Relaxed structures from a DFT study of these cases:
- the reaction Hf(NMe2)4 → C8H23HfN4* + H* (by C-H scission; Hf(NMe2)4 = tetrakis(dimethylamido)hafnium) at a full inhibitor layer of acetic acid (bound by AcOH → C2H3O2* + ½ H2; 7.6 per nm²), less one molecule per cell, on bare Ru(0001)
- the reaction Hf(NMe2)4 → Hf(NMe2)3* + NMe2* (Hf(NMe2)4 = tetrakis(dimethylamido)hafnium) at a full inhibitor layer of acetic acid (bound by AcOH → C2H3O2* + ½ H2; 7.6 per nm²), less one molecule per cell, on bare Ru(0001)
- tetrakis(dimethylamido)hafnium adsorbed on a full inhibitor layer of acetic acid (bound by AcOH → C2H3O2* + ½ H2; 7.6 per nm²), less one molecule per cell, on bare Ru(0001)
- the reaction [C2H3O2]* + Hf(NMe2)4 → NMe2* + [C2H3O2]Hf(NMe2)3* (Hf(NMe2)4 = tetrakis(dimethylamido)hafnium) at a full inhibitor layer of acetic acid (bound by AcOH → C2H3O2* + ½ H2; 7.6 per nm²), less one molecule per cell, on bare Ru(0001)
- the reaction Hf(NMe2)4 → C8H23HfN4* + H* (by C-H scission; Hf(NMe2)4 = tetrakis(dimethylamido)hafnium) at a full inhibitor layer of acetic acid (bound by AcOH → C2H3O2* + ½ H2; 7.6 per nm²) on bare Ru(0001)
- tetrakis(dimethylamido)hafnium adsorbed on a full inhibitor layer of acetic acid (bound by AcOH → C2H3O2* + ½ H2; 7.6 per nm²) on bare Ru(0001)
- the reaction Hf(NMe2)4 → Hf(NMe2)3* + NMe2* (Hf(NMe2)4 = tetrakis(dimethylamido)hafnium) at a full inhibitor layer of acetic acid (bound by AcOH → C2H3O2* + ½ H2; 7.6 per nm²) on bare Ru(0001)
- the reaction [C2H3O2]* + Hf(NMe2)4 → NMe2* + [C2H3O2]Hf(NMe2)3* (Hf(NMe2)4 = tetrakis(dimethylamido)hafnium) at a full inhibitor layer of acetic acid (bound by AcOH → C2H3O2* + ½ H2; 7.6 per nm²) on bare Ru(0001)

They can include metastable forms and reference structures, such as a clean host or a free molecule. Learned potentials proposed many of the starting structures, and made any amorphous part.

A slab (C32H60HfN4O24Ru100), relaxed in r2SCAN+rVV10 with the first 50 atoms held:
221
Lattice="13.485 0 0 -6.7425 11.6784 0 0 0 32.5" pbc="T T F"
Ru 0 1.557 6
Ru 2.697 1.557 6
Ru 5.394 1.557 6
Ru 8.091 1.557 6
Ru 10.788 1.557 6
Ru -1.349 3.893 6
Ru 1.348 3.893 6
Ru 4.045 3.893 6
Ru 6.742 3.893 6
Ru 9.439 3.893 6
Ru -2.697 6.229 6
Ru 0 6.229 6
Ru 2.697 6.229 6
Ru 5.394 6.229 6
Ru 8.091 6.229 6
Ru -4.046 8.564 6
Ru -1.349 8.564 6
Ru 1.348 8.564 6
Ru 4.045 8.564 6
Ru 6.742 8.564 6
Ru -5.394 10.9 6
Ru -2.697 10.9 6
Ru 0 10.9 6
Ru 2.697 10.9 6
Ru 5.394 10.9 6
Ru 1.348 0.779 8.126
Ru 4.045 0.779 8.126
Ru 6.742 0.779 8.126
Ru 9.439 0.779 8.126
Ru 12.136 0.779 8.126
Ru 0 3.114 8.126
Ru 2.697 3.114 8.126
Ru 5.394 3.114 8.126
Ru 8.091 3.114 8.126
Ru 10.788 3.114 8.126
Ru -1.349 5.45 8.126
Ru 1.348 5.45 8.126
Ru 4.045 5.45 8.126
Ru 6.742 5.45 8.126
Ru 9.439 5.45 8.126
Ru -2.697 7.786 8.126
Ru 0 7.786 8.126
Ru 2.697 7.786 8.126
Ru 5.394 7.786 8.126
Ru 8.091 7.786 8.126
Ru -4.046 10.121 8.126
Ru -1.349 10.121 8.126
Ru 1.348 10.121 8.126
Ru 4.045 10.121 8.126
Ru 6.742 10.121 8.126
Ru 0.004 1.562 10.247
Ru 4.05 3.889 10.249
Ru 2.688 6.224 10.242
Ru 5.389 6.223 10.248
Ru 4.045 8.569 10.242
Ru 2.701 1.553 10.255
Ru 5.4 1.555 10.258
Ru 8.09 1.556 10.255
Ru 10.793 1.561 10.259
Ru -1.348 3.893 10.256
Ru 1.351 3.896 10.253
Ru 6.747 3.895 10.261
Ru 9.443 3.888 10.265
Ru -2.705 6.23 10.252
Ru -0.004 6.231 10.252
Ru 8.091 6.222 10.255
Ru -4.044 8.558 10.255
Ru -1.35 8.566 10.257
Ru 1.35 8.566 10.25
Ru 6.748 8.566 10.251
Ru -5.403 10.895 10.26
Ru -2.696 10.898 10.259
Ru -0.004 10.899 10.258
Ru 2.696 10.904 10.256
Ru 5.4 10.907 10.25
Ru 5.393 7.782 12.235
Ru 1.352 0.751 12.285
Ru 4.074 0.792 12.296
Ru 6.776 0.751 12.299
Ru 9.485 0.795 12.303
Ru 12.143 0.779 12.288
Ru 0.037 3.114 12.293
Ru 2.68 3.119 12.289
Ru 5.395 3.09 12.296
Ru 8.098 3.12 12.298
Ru 10.823 3.141 12.307
Ru -1.37 5.447 12.283
Ru 4.038 5.445 12.272
Ru 9.399 5.44 12.309
Ru 1.335 5.482 12.293
Ru 6.684 5.472 12.307
Ru -2.693 7.796 12.299
Ru 0.023 7.775 12.288
Ru 2.734 7.802 12.278
Ru 8.083 7.785 12.284
Ru -4.065 10.145 12.3
Ru -1.366 10.096 12.305
Ru 1.338 10.134 12.292
Ru 4.046 10.104 12.279
Ru 6.726 10.075 12.307
O 1.399 0.582 14.342
O 12.02 0.759 14.334
O 8.129 3.29 14.346
O -1.454 5.339 14.338
O 4.107 5.454 14.323
O 0.183 7.647 14.344
O 7.956 7.849 14.336
O 6.963 0.571 14.356
O 4.227 0.938 14.363
O 9.775 0.85 14.37
O 5.34 2.886 14.362
O 0.262 3.106 14.353
O 2.503 3.143 14.357
O 11.011 3.344 14.391
O 9.133 5.303 14.372
O 6.34 5.603 14.419
O 1.299 5.703 14.36
O 3.008 7.928 14.356
O -2.628 7.964 14.353
O 6.656 9.68 14.398
O -1.479 9.897 14.366
O 4.023 9.921 14.351
O 1.286 10.278 14.362
O -4.167 10.359 14.387
C 10.91 0.832 14.925
C 4.846 1.876 14.933
C 1.382 3.113 14.93
C -1.946 4.35 14.94
C 8.546 4.33 14.926
C 5.197 5.481 14.946
C 0.801 6.714 14.922
C 7.279 8.72 14.937
C -2.079 8.94 14.93
C 3.558 8.908 14.93
C -4.743 11.334 14.944
C 0.798 11.29 14.934
C 10.951 0.884 16.424
C 5.017 1.778 16.423
C 1.367 3.122 16.431
C -1.91 4.419 16.438
C 8.336 4.378 16.411
C 5.089 5.348 16.442
C 0.938 6.824 16.414
C 7.177 8.551 16.429
C 3.703 8.833 16.425
C -2.116 8.951 16.431
C 0.902 11.348 16.43
C -4.738 11.412 16.443
H 7.343 3.997 16.631
H 6.451 7.762 16.626
H 2.694 0.522 16.742
H 4.971 0.737 16.734
H 5.977 2.207 16.704
H 5.163 4.289 16.68
H 1.848 6.328 16.745
H 3.915 7.81 16.728
H 0.954 7.873 16.701
H 1.008 0.009 16.79
H 7.59 0.7 16.77
H 11.909 1.285 16.753
H 10.126 1.484 16.807
H 0.52 2.546 16.799
H 2.295 2.726 16.832
H 1.267 4.156 16.766
H -0.877 4.524 16.762
H -2.459 5.305 16.762
H 8.445 5.396 16.778
H 4.112 5.695 16.773
H 8.136 8.221 16.826
H -2.985 8.401 16.791
H -1.216 8.458 16.802
H 4.495 9.496 16.76
H -2.131 9.975 16.801
H 1.841 10.906 16.752
H 4.107 11.549 16.814
H 4.227 2.335 16.929
H 11.144 3.531 16.891
H 9.056 3.73 16.913
H 0.078 6.352 16.892
H 2.765 9.125 16.896
H 6.845 9.464 16.915
H -4.419 10.476 16.89
H 0.082 10.776 16.87
H 5.891 5.866 16.962
H 9.525 6.657 18.314
H -1.502 6.671 18.476
H 7.608 2.304 18.557
H -1.116 2.913 18.742
H 9.293 0.506 18.789
H 0.483 3.222 19.424
C 9.505 6.351 19.372
H -0.206 1.586 19.471
H 8.587 5.774 19.526
C -1.599 6.342 19.521
C 7.898 2.609 19.574
C -0.449 2.655 19.576
H 7.671 3.676 19.666
N -2.811 5.58 19.73
C 9.578 0.924 19.764
N 9.295 2.344 19.842
H -0.717 5.746 19.769
H 10.644 0.732 19.911
H -4.063 7.27 19.973
H -1.578 7.251 20.144
H 7.241 2.068 20.274
H 9.024 0.358 20.53
Hf 10.562 3.749 20.633
N -1.074 2.955 20.848
H 0.716 3.183 21.947
H 0.019 1.557 21.996
C -0.234 2.628 21.974
N 9.855 4.135 22.496
H -3.04 6.148 22.548
H 9.082 2.2 22.762
H -0.744 2.875 22.907
C 9.94 5.411 23.176
C 9.161 3.148 23.299
H 8.943 5.804 23.425
H 8.142 3.476 23.555
H -2.986 5.329 24.12
H 9.686 2.956 24.247

A slab (C32H60HfN4O24Ru100), relaxed in r2SCAN+rVV10 with the first 50 atoms held:
221
Lattice="13.485 0 0 -6.7425 11.6784 0 0 0 32.5" pbc="T T F"
Ru 0 1.557 6
Ru 2.697 1.557 6
Ru 5.394 1.557 6
Ru 8.091 1.557 6
Ru 10.788 1.557 6
Ru -1.349 3.893 6
Ru 1.348 3.893 6
Ru 4.045 3.893 6
Ru 6.742 3.893 6
Ru 9.439 3.893 6
Ru -2.697 6.229 6
Ru 0 6.229 6
Ru 2.697 6.229 6
Ru 5.394 6.229 6
Ru 8.091 6.229 6
Ru -4.046 8.564 6
Ru -1.349 8.564 6
Ru 1.348 8.564 6
Ru 4.045 8.564 6
Ru 6.742 8.564 6
Ru -5.394 10.9 6
Ru -2.697 10.9 6
Ru 0 10.9 6
Ru 2.697 10.9 6
Ru 5.394 10.9 6
Ru 1.348 0.779 8.126
Ru 4.045 0.779 8.126
Ru 6.742 0.779 8.126
Ru 9.439 0.779 8.126
Ru 12.136 0.779 8.126
Ru 0 3.114 8.126
Ru 2.697 3.114 8.126
Ru 5.394 3.114 8.126
Ru 8.091 3.114 8.126
Ru 10.788 3.114 8.126
Ru -1.349 5.45 8.126
Ru 1.348 5.45 8.126
Ru 4.045 5.45 8.126
Ru 6.742 5.45 8.126
Ru 9.439 5.45 8.126
Ru -2.697 7.786 8.126
Ru 0 7.786 8.126
Ru 2.697 7.786 8.126
Ru 5.394 7.786 8.126
Ru 8.091 7.786 8.126
Ru -4.046 10.121 8.126
Ru -1.349 10.121 8.126
Ru 1.348 10.121 8.126
Ru 4.045 10.121 8.126
Ru 6.742 10.121 8.126
Ru 0.003 1.562 10.247
Ru 4.05 3.889 10.248
Ru 2.688 6.223 10.242
Ru 5.388 6.223 10.247
Ru 1.349 8.564 10.248
Ru 4.045 8.569 10.241
Ru 6.748 8.566 10.25
Ru 5.4 10.908 10.248
Ru 2.702 1.552 10.255
Ru 5.4 1.554 10.26
Ru 8.089 1.555 10.256
Ru 10.792 1.561 10.259
Ru -1.348 3.893 10.255
Ru 1.351 3.896 10.252
Ru 6.748 3.894 10.259
Ru 9.442 3.887 10.265
Ru -2.704 6.229 10.25
Ru -0.004 6.23 10.251
Ru 8.092 6.222 10.252
Ru -4.044 8.558 10.254
Ru -1.35 8.567 10.255
Ru -5.402 10.895 10.258
Ru -2.696 10.898 10.258
Ru -0.005 10.9 10.258
Ru 2.697 10.905 10.253
Ru 5.392 7.782 12.232
Ru 1.352 0.751 12.284
Ru 4.074 0.793 12.297
Ru 6.777 0.75 12.307
Ru 9.484 0.794 12.303
Ru 12.142 0.779 12.287
Ru 0.037 3.114 12.29
Ru 2.679 3.12 12.288
Ru 5.396 3.09 12.293
Ru 8.097 3.122 12.298
Ru 10.822 3.141 12.307
Ru -1.371 5.447 12.283
Ru 4.038 5.445 12.273
Ru 9.398 5.441 12.305
Ru 1.335 5.482 12.292
Ru 6.685 5.471 12.301
Ru -2.694 7.796 12.295
Ru 0.022 7.775 12.286
Ru 2.735 7.801 12.278
Ru 8.081 7.787 12.284
Ru -4.065 10.145 12.297
Ru -1.368 10.095 12.302
Ru 1.34 10.134 12.283
Ru 4.046 10.103 12.276
Ru 6.725 10.077 12.302
O 1.394 0.58 14.341
O 12.011 0.755 14.334
O 0.259 3.102 14.349
O 8.13 3.299 14.345
O -1.456 5.336 14.339
O 4.118 5.464 14.328
O 0.179 7.643 14.346
O 7.947 7.856 14.341
O -2.632 7.957 14.347
O 4.015 9.924 14.345
O 1.274 10.255 14.342
O 6.942 0.543 14.379
O 9.765 0.843 14.369
O 4.218 0.95 14.369
O 5.338 2.895 14.358
O 2.5 3.146 14.357
O 11.01 3.342 14.395
O 9.14 5.309 14.366
O 6.353 5.607 14.404
O 1.298 5.7 14.359
O 3.001 7.931 14.361
O 6.649 9.689 14.387
O -1.486 9.891 14.364
O -4.169 10.357 14.384
C 10.9 0.827 14.923
C 4.822 1.9 14.935
C 1.378 3.108 14.928
C -1.941 4.344 14.943
C 8.553 4.338 14.923
C 5.214 5.503 14.942
C 0.793 6.706 14.924
C 7.26 8.725 14.934
C -2.086 8.934 14.927
C 3.526 8.926 14.932
C 0.732 11.226 14.938
C -4.75 11.328 14.942
C 10.94 0.887 16.423
C 4.944 1.852 16.431
C 1.363 3.101 16.429
C -1.877 4.406 16.442
C 8.355 4.393 16.408
C 5.124 5.418 16.441
C 0.916 6.806 16.418
C 7.109 8.553 16.421
C -2.147 8.938 16.427
C 3.601 8.913 16.433
C 0.76 11.172 16.437
C -4.757 11.397 16.442
H 7.365 4.01 16.642
H 6.288 7.856 16.593
H 11.897 1.293 16.747
H 5.935 2.203 16.719
H 5.127 4.364 16.712
H -0.837 4.519 16.735
H 0.977 7.852 16.711
H -3.123 8.576 16.745
H 2.678 0.499 16.752
H 4.784 0.84 16.794
H 10.117 1.495 16.796
H 0.466 2.604 16.792
H 2.246 2.61 16.823
H 1.366 4.135 16.778
H -2.425 5.286 16.783
H 8.468 5.414 16.767
H 4.181 5.844 16.78
H 1.797 6.268 16.762
H 3.613 7.895 16.812
H 8.013 8.113 16.841
H -1.392 8.25 16.811
H 2.718 9.415 16.831
H 4.484 9.453 16.765
H -1.959 9.935 16.821
H 0.554 10.154 16.765
H 1.757 11.457 16.774
H 4.097 11.556 16.824
H -5.753 11.677 16.785
H 6.784 0.177 16.874
H 4.204 2.512 16.884
H 11.203 3.512 16.906
H 9.08 3.751 16.908
H 5.97 5.893 16.93
H 0.028 6.373 16.881
H 6.866 9.493 16.908
H -4.445 10.456 16.886
H 7.805 1.977 18.062
H -3.501 6.826 18.067
H -0.564 1.809 18.802
H -0.673 3.567 18.949
H 9.118 1.268 19.01
H 6.654 4.056 19.023
H 8.606 6.225 18.997
H -1.162 6.398 19.023
C 8.173 1.812 19.085
C 9.62 6.623 19.084
C -0.694 2.634 19.518
H 7.443 1.16 19.59
H -3.924 7.59 19.607
N 8.36 3.057 19.792
N -3.012 5.692 19.783
C 7.113 3.769 19.981
C -1.675 6.211 19.979
H 0.185 2.621 20.182
H 11.546 0.389 20.322
N 11.555 2.505 20.252
H 6.377 3.16 20.529
H -1.056 5.503 20.544
H -1.68 7.159 20.538
Hf 10.062 3.86 20.554
H 7.27 4.685 20.561
C 11.503 1.261 20.993
H 10.573 1.183 21.566
H 12.335 1.168 21.706
N 9.694 4.088 22.555
H 8.631 2.282 22.712
H -2.867 5.963 22.759
C 9.002 3.093 23.345
C 10.121 5.205 23.369
H 8.133 3.524 23.866
H 9.269 5.691 23.869
H 9.652 2.649 24.115
H -2.664 4.896 24.16

A slab (C32H60HfN4O24Ru100), relaxed in r2SCAN+rVV10 with the first 50 atoms held:
221
Lattice="13.485 0 0 -6.7425 11.6784 0 0 0 32.5" pbc="T T F"
Ru 0 1.557 6
Ru 2.697 1.557 6
Ru 5.394 1.557 6
Ru 8.091 1.557 6
Ru 10.788 1.557 6
Ru -1.349 3.893 6
Ru 1.348 3.893 6
Ru 4.045 3.893 6
Ru 6.742 3.893 6
Ru 9.439 3.893 6
Ru -2.697 6.229 6
Ru 0 6.229 6
Ru 2.697 6.229 6
Ru 5.394 6.229 6
Ru 8.091 6.229 6
Ru -4.046 8.564 6
Ru -1.349 8.564 6
Ru 1.348 8.564 6
Ru 4.045 8.564 6
Ru 6.742 8.564 6
Ru -5.394 10.9 6
Ru -2.697 10.9 6
Ru 0 10.9 6
Ru 2.697 10.9 6
Ru 5.394 10.9 6
Ru 1.348 0.779 8.126
Ru 4.045 0.779 8.126
Ru 6.742 0.779 8.126
Ru 9.439 0.779 8.126
Ru 12.136 0.779 8.126
Ru 0 3.114 8.126
Ru 2.697 3.114 8.126
Ru 5.394 3.114 8.126
Ru 8.091 3.114 8.126
Ru 10.788 3.114 8.126
Ru -1.349 5.45 8.126
Ru 1.348 5.45 8.126
Ru 4.045 5.45 8.126
Ru 6.742 5.45 8.126
Ru 9.439 5.45 8.126
Ru -2.697 7.786 8.126
Ru 0 7.786 8.126
Ru 2.697 7.786 8.126
Ru 5.394 7.786 8.126
Ru 8.091 7.786 8.126
Ru -4.046 10.121 8.126
Ru -1.349 10.121 8.126
Ru 1.348 10.121 8.126
Ru 4.045 10.121 8.126
Ru 6.742 10.121 8.126
Ru 0.002 1.566 10.245
Ru -1.348 3.897 10.249
Ru 4.044 3.888 10.243
Ru 6.745 3.892 10.248
Ru 9.442 3.873 10.214
Ru -2.697 6.233 10.247
Ru 2.693 6.231 10.248
Ru 8.091 6.23 10.248
Ru 2.699 1.556 10.257
Ru 5.398 1.558 10.257
Ru 8.096 1.552 10.25
Ru 10.791 1.559 10.253
Ru 1.349 3.902 10.254
Ru -0.002 6.238 10.253
Ru 5.399 6.229 10.254
Ru -4.045 8.563 10.277
Ru -1.353 8.57 10.252
Ru 1.348 8.57 10.252
Ru 4.056 8.561 10.261
Ru 6.739 8.561 10.262
Ru -5.402 10.892 10.263
Ru -2.702 10.901 10.264
Ru -0.007 10.902 10.257
Ru 2.699 10.902 10.258
Ru 5.4 10.903 10.251
Ru 9.442 5.425 12.237
Ru 1.342 0.76 12.279
Ru 4.073 0.809 12.307
Ru 6.773 0.77 12.293
Ru 9.488 0.795 12.309
Ru 12.139 0.79 12.279
Ru 0.017 3.127 12.287
Ru 2.663 3.13 12.295
Ru 5.386 3.109 12.281
Ru 8.098 3.126 12.281
Ru 10.796 3.162 12.288
Ru 4.042 5.445 12.263
Ru 6.772 5.418 12.298
Ru -1.36 5.451 12.287
Ru 1.338 5.494 12.296
Ru 5.388 7.726 12.318
Ru -2.674 7.811 12.348
Ru 0.011 7.784 12.29
Ru 2.706 7.821 12.296
Ru 8.068 7.801 12.34
Ru -1.371 10.113 12.304
Ru 4.05 10.101 12.282
Ru 6.722 10.087 12.314
Ru -4.064 10.167 12.316
Ru 1.329 10.151 12.289
H 9.45 6.883 13.19
O 1.386 0.643 14.327
O 12.011 0.818 14.319
O 5.307 2.974 14.335
O 0.185 3.147 14.346
O 8.089 3.277 14.35
O 4.111 5.477 14.295
O 0.11 7.649 14.348
O 3.975 9.962 14.333
O 6.915 0.623 14.361
O 9.764 0.865 14.391
O 4.204 1.023 14.397
O 2.431 3.187 14.371
O 10.813 3.447 14.373
O 7 5.238 14.378
O -1.545 5.382 14.369
O 1.263 5.727 14.373
O 5.306 7.369 14.423
O -2.583 8.047 14.419
O 7.93 7.974 14.399
O 2.767 8.078 14.394
O 6.68 9.839 14.405
O -1.468 9.989 14.381
O 1.227 10.326 14.352
O -4.143 10.444 14.414
C 10.908 0.874 14.923
C 4.781 2.003 14.938
C 1.303 3.172 14.929
C 7.575 4.264 14.936
C -2.161 4.446 14.942
C 4.729 6.369 14.928
C 0.703 6.707 14.932
C 3.347 9.057 14.938
C 0.67 11.296 14.93
C -4.719 11.431 14.945
C 7.268 8.878 14.969
C -2.053 9.042 14.972
C 11.02 0.973 16.42
C 4.886 2.056 16.438
C 1.249 3.213 16.431
C 7.692 4.321 16.435
C -2.316 4.559 16.437
C 4.683 6.193 16.418
C 0.708 6.751 16.435
C 3.358 9.167 16.437
C 0.615 11.255 16.429
C -4.701 11.587 16.439
C 7.238 8.787 16.469
C -2.112 9.072 16.474
H 4.772 5.133 16.646
H 2.414 0.903 16.671
H 11.704 1.789 16.655
H 5.936 2.184 16.698
H 0.823 4.17 16.73
H 8.229 5.231 16.713
H -2.573 5.59 16.69
H 3.082 10.18 16.718
H 11.458 0.05 16.803
H 8.165 0.198 16.821
H 0.596 2.418 16.792
H 4.345 2.932 16.803
H 8.214 3.442 16.809
H 10.404 3.874 16.794
H 1.565 6.211 16.834
H -0.209 6.284 16.799
H 3.702 6.521 16.76
H 7.091 7.747 16.752
H 0.72 7.785 16.771
H -3.05 8.625 16.804
H 4.377 8.987 16.783
H -2.012 10.09 16.845
H 0.737 10.236 16.786
H -5.726 11.523 16.809
H -0.329 11.664 16.777
H 4.493 1.154 16.902
H 10.053 1.154 16.884
H 2.24 3.117 16.867
H -1.367 4.31 16.915
H 6.699 4.379 16.882
H 5.452 6.76 16.936
H -1.292 8.472 16.869
H 2.686 8.455 16.905
H 8.211 9.086 16.855
H 6.47 9.432 16.893
H -4.08 10.839 16.921
H 8.449 1.739 18.353
H 3.098 4.682 18.518
H 9.258 5.879 18.742
H 6.78 1.654 18.916
H 8.905 7.715 18.867
C 8.608 6.688 19.046
H 6.246 8.074 19.077
C 7.81 1.814 19.242
H 3.956 6.081 19.164
H 3.927 2.34 19.259
H 9.999 3.341 19.363
C 3.622 5.069 19.403
N 7.431 6.405 19.61
N 4.742 4.236 19.772
H 8.091 0.992 19.916
N 7.958 3.104 19.875
C 6.597 7.545 19.97
C 4.327 2.888 20.123
C 9.338 3.369 20.242
H 2.883 5.132 20.217
Hf 6.656 4.576 20.32
H 5.176 2.306 20.508
H 5.719 7.213 20.534
H 7.15 8.251 20.6
H 9.443 4.366 20.69
H 3.559 2.893 20.91
H 9.718 2.639 20.971
N 6.552 4.814 22.344
H 4.599 5.593 22.28
H 8.442 4.017 22.812
C 5.383 5.357 23.004
C 7.573 4.457 23.306
H 5.619 6.278 23.558
H 4.959 4.645 23.729
H 7.919 5.332 23.876
H 7.2 3.722 24.035

A slab (C32H60HfN4O24Ru100), relaxed in r2SCAN+rVV10 with the first 50 atoms held:
221
Lattice="13.485 0 0 -6.7425 11.6784 0 0 0 32.5" pbc="T T F"
Ru 0 1.557 6
Ru 2.697 1.557 6
Ru 5.394 1.557 6
Ru 8.091 1.557 6
Ru 10.788 1.557 6
Ru -1.349 3.893 6
Ru 1.348 3.893 6
Ru 4.045 3.893 6
Ru 6.742 3.893 6
Ru 9.439 3.893 6
Ru -2.697 6.229 6
Ru 0 6.229 6
Ru 2.697 6.229 6
Ru 5.394 6.229 6
Ru 8.091 6.229 6
Ru -4.046 8.564 6
Ru -1.349 8.564 6
Ru 1.348 8.564 6
Ru 4.045 8.564 6
Ru 6.742 8.564 6
Ru -5.394 10.9 6
Ru -2.697 10.9 6
Ru 0 10.9 6
Ru 2.697 10.9 6
Ru 5.394 10.9 6
Ru 1.348 0.779 8.126
Ru 4.045 0.779 8.126
Ru 6.742 0.779 8.126
Ru 9.439 0.779 8.126
Ru 12.136 0.779 8.126
Ru 0 3.114 8.126
Ru 2.697 3.114 8.126
Ru 5.394 3.114 8.126
Ru 8.091 3.114 8.126
Ru 10.788 3.114 8.126
Ru -1.349 5.45 8.126
Ru 1.348 5.45 8.126
Ru 4.045 5.45 8.126
Ru 6.742 5.45 8.126
Ru 9.439 5.45 8.126
Ru -2.697 7.786 8.126
Ru 0 7.786 8.126
Ru 2.697 7.786 8.126
Ru 5.394 7.786 8.126
Ru 8.091 7.786 8.126
Ru -4.046 10.121 8.126
Ru -1.349 10.121 8.126
Ru 1.348 10.121 8.126
Ru 4.045 10.121 8.126
Ru 6.742 10.121 8.126
Ru 0.002 1.566 10.245
Ru 8.096 1.552 10.249
Ru -1.347 3.897 10.249
Ru 4.045 3.888 10.241
Ru 6.745 3.893 10.247
Ru 9.442 3.873 10.215
Ru -2.697 6.233 10.246
Ru 2.693 6.232 10.247
Ru 8.091 6.231 10.249
Ru 2.698 1.556 10.256
Ru 5.398 1.558 10.256
Ru 10.791 1.56 10.253
Ru 1.349 3.902 10.253
Ru -0.002 6.239 10.252
Ru 5.4 6.23 10.255
Ru -4.046 8.562 10.277
Ru -1.353 8.57 10.253
Ru 1.348 8.57 10.253
Ru 4.057 8.561 10.262
Ru 6.739 8.56 10.264
Ru -5.402 10.892 10.263
Ru -2.702 10.901 10.263
Ru -0.007 10.902 10.256
Ru 2.698 10.902 10.257
Ru 5.401 10.904 10.251
Ru 9.442 5.425 12.238
Ru 1.343 0.76 12.28
Ru 4.073 0.809 12.304
Ru 6.773 0.771 12.291
Ru 9.488 0.796 12.308
Ru 12.138 0.792 12.282
Ru 0.019 3.128 12.288
Ru 2.663 3.129 12.295
Ru 5.386 3.107 12.28
Ru 8.099 3.126 12.279
Ru 10.797 3.164 12.288
Ru 4.042 5.444 12.261
Ru 6.772 5.418 12.297
Ru -1.358 5.452 12.284
Ru 1.339 5.495 12.293
Ru 5.386 7.723 12.324
Ru -2.674 7.812 12.349
Ru 0.012 7.784 12.292
Ru 2.707 7.823 12.298
Ru 8.065 7.802 12.347
Ru -1.371 10.113 12.303
Ru 4.05 10.103 12.279
Ru 6.721 10.086 12.314
Ru -4.064 10.167 12.315
Ru 1.329 10.153 12.29
H 9.446 6.888 13.189
O 1.386 0.639 14.324
O 12.004 0.827 14.322
O 5.307 2.966 14.33
O 0.191 3.148 14.345
O 8.094 3.276 14.343
O 4.099 5.465 14.284
O 0.117 7.648 14.348
O 3.979 9.972 14.321
O 6.912 0.627 14.355
O 9.759 0.874 14.384
O 4.202 1.017 14.385
O 2.435 3.184 14.365
O 10.816 3.459 14.366
O 7.005 5.236 14.369
O -1.533 5.388 14.357
O 1.271 5.727 14.362
O 5.292 7.353 14.432
O -2.58 8.047 14.416
O 7.919 7.976 14.405
O 2.769 8.091 14.395
O 6.673 9.841 14.395
O -1.468 9.989 14.375
O 1.225 10.333 14.35
O -4.146 10.439 14.404
C 10.899 0.892 14.924
C 4.779 1.994 14.932
C 1.309 3.172 14.929
C 7.583 4.265 14.932
C -2.152 4.457 14.936
C 4.714 6.349 14.935
C 0.721 6.71 14.929
C 3.347 9.074 14.934
C 0.669 11.303 14.93
C -4.729 11.418 14.943
C 7.254 8.88 14.973
C -2.05 9.042 14.97
C 10.999 1.013 16.418
C 4.875 2.043 16.429
C 1.259 3.214 16.43
C 7.697 4.32 16.429
C -2.301 4.571 16.428
C 4.698 6.147 16.421
C 0.763 6.756 16.43
C 3.352 9.216 16.429
C 0.615 11.268 16.428
C -4.734 11.551 16.437
C 7.182 8.787 16.469
C -2.103 9.075 16.471
H 11.707 1.809 16.647
H 4.293 5.158 16.627
H 2.442 0.835 16.696
H 5.919 2.186 16.704
H 0.824 4.165 16.73
H 8.172 5.259 16.721
H -2.532 5.605 16.69
H 6.78 7.813 16.735
H 3.038 10.225 16.683
H 6.421 0.011 16.779
H 11.401 0.084 16.826
H 8.173 0.201 16.819
H 0.615 2.412 16.792
H 4.318 2.908 16.79
H 8.267 3.471 16.799
H 10.405 3.905 16.784
H -0.123 6.254 16.822
H 1.655 6.253 16.802
H 0.742 7.79 16.765
H -3.024 8.605 16.813
H 4.377 9.089 16.781
H -2.027 10.096 16.838
H 0.727 10.249 16.789
H -5.769 11.555 16.781
H 4.491 1.136 16.891
H 10.033 1.236 16.869
H 2.25 3.128 16.868
H -1.359 4.294 16.905
H 6.703 4.313 16.874
H 5.692 6.234 16.855
H 4.062 6.891 16.897
H -1.264 8.499 16.861
H 2.703 8.495 16.916
H 8.187 8.84 16.887
H 6.567 9.581 16.887
H -4.18 10.753 16.921
H 7.89 1.866 18.288
H 4.969 4.303 18.732
H 5.672 8.268 18.758
H 9.907 3.236 18.898
H 8.726 6.32 18.864
N 6.655 6.477 19.245
H 6.445 2.002 19.304
C 7.536 2.018 19.319
H 3.475 4.807 19.532
C 7.969 6.804 19.486
C 5.675 7.499 19.541
H 3.959 3.102 19.558
C 4.344 4.132 19.613
H 4.678 7.059 19.598
H 7.88 1.152 19.906
N 8.019 3.26 19.866
C 9.466 3.324 19.902
H 8.233 7.783 19.888
H 9.804 4.28 20.323
H 9.897 2.522 20.522
H 5.877 8.023 20.491
Hf 7.068 4.876 20.641
N 5.099 4.362 20.825
C 4.294 4.173 22.009
H 3.437 4.865 22.031
H 3.882 3.154 22.062
H 6.476 6.954 22.539
N 7.644 5.204 22.557
H 8.874 3.544 22.895
H 4.891 4.341 22.906
C 7.163 6.408 23.199
C 8.534 4.447 23.406
H 7.982 7.096 23.456
H 9.421 5.032 23.692
H 6.612 6.185 24.125
H 8.037 4.138 24.337
